Relaxed structures from a DFT study of gaseous GaMeF2; name: difluoro(methyl)gallium

They can include metastable forms and fragments. An ion may have rearranged or come apart. Learned potentials proposed many of the starting structures.

The neutral form of GaMeF2 (1 C, 2 F, 1 Ga and 3 H atoms, singlet), relaxed in ωB97X-D3(BJ):
7
pbc="F F F"
Ga -0.126 -0.145 -0.961
C 0.122 0.152 0.935
H 1.115 -0.187 1.234
H 0.013 1.21 1.173
H -0.616 -0.425 1.495
F -0.06 -1.714 -1.736
F -0.45 1.109 -2.14

The cation of GaMeF2 (1 C, 2 F, 1 Ga and 3 H atoms, charge +1, doublet), relaxed in ωB97X-D3(BJ):
7
pbc="F F F"
Ga 0.043 -0.184 -1.201
C -0.026 0.156 1.015
H 0.749 -0.555 1.298
H 0.202 1.223 1.005
H -1.07 -0.141 1.136
F 0.688 -1.739 -1.384
F -0.586 1.24 -1.87

The anion of GaMeF2 (1 C, 2 F, 1 Ga and 3 H atoms, charge -1, doublet), relaxed in ωB97X-D3(BJ):
7
pbc="F F F"
Ga 0.402 -0.001 -1.123
C 0.167 0.172 0.881
H 0.882 -0.462 1.412
H 0.303 1.208 1.203
H -0.85 -0.149 1.137
F 0.03 -1.75 -1.579
F -0.935 0.982 -1.932
